Relaxed surfaces of TiRh2Ga2 (P-3m1)

Miller indices refer to the conventional cell with roughly a = 4.2 Å, c = 5.2 Å. A slab's termination, or an adsorbate's site, needn't be the most stable one. Unless it was free, the lattice is the bulk crystal's, which may come from another functional.

A (0001) slab (4 Ga, 4 Rh and 2 Ti atoms), relaxed in RPBE:
10
Lattice="4.2901 0 0 -2.1451 3.7154 0 0 0 23.6356" pbc="T T F"
Ga 0 2.477 7.438
Rh 2.145 1.238 8.425
Ti 0 0 9.069
Rh 0 2.477 10.093
Ga 2.145 1.238 11.011
Ga 0 2.477 12.624
Rh 2.145 1.238 13.542
Ti 0 0 14.567
Rh 0 2.477 15.211
Ga 2.145 1.238 16.198

A (0001) slab with CO added as an adsorbate (1 C, 12 Ga, 1 O, 12 Rh and 6 Ti atoms), relaxed in RPBE with the first 18 atoms held:
32
Lattice="0 7.4307 0 -6.4352 3.7154 0 0 0 23.6356" pbc="T T F"
Ga -4.29 2.477 6.188
Ga 0 2.477 6.188
Ga -2.145 6.192 6.188
Rh -2.145 1.238 7.175
Rh -4.29 4.954 7.175
Rh 0 4.954 7.175
Ti 0 0 7.819
Ti -2.145 3.715 7.819
Ti -4.29 7.431 7.819
Rh -4.29 2.477 8.843
Rh 0 2.477 8.843
Rh -2.145 6.192 8.843
Ga -2.145 1.238 9.761
Ga -4.29 4.954 9.761
Ga 0 4.954 9.761
Ga -4.29 2.477 11.374
Ga 0 2.477 11.374
Ga -2.145 6.192 11.374
Rh -2.119 1.254 12.306
Rh 0 4.923 12.306
Rh -4.317 4.969 12.306
Ti 0 0.024 13.221
Ti -2.125 3.704 13.222
Ti -4.311 7.419 13.222
Rh -4.29 2.477 13.952
Rh -2.145 6.192 13.952
Rh 0 2.477 14.257
Ga -4.126 4.859 14.914
Ga 0 5.144 14.914
Ga -2.309 8.575 14.914
C -0.001 2.477 16.136
O 0 2.477 17.304
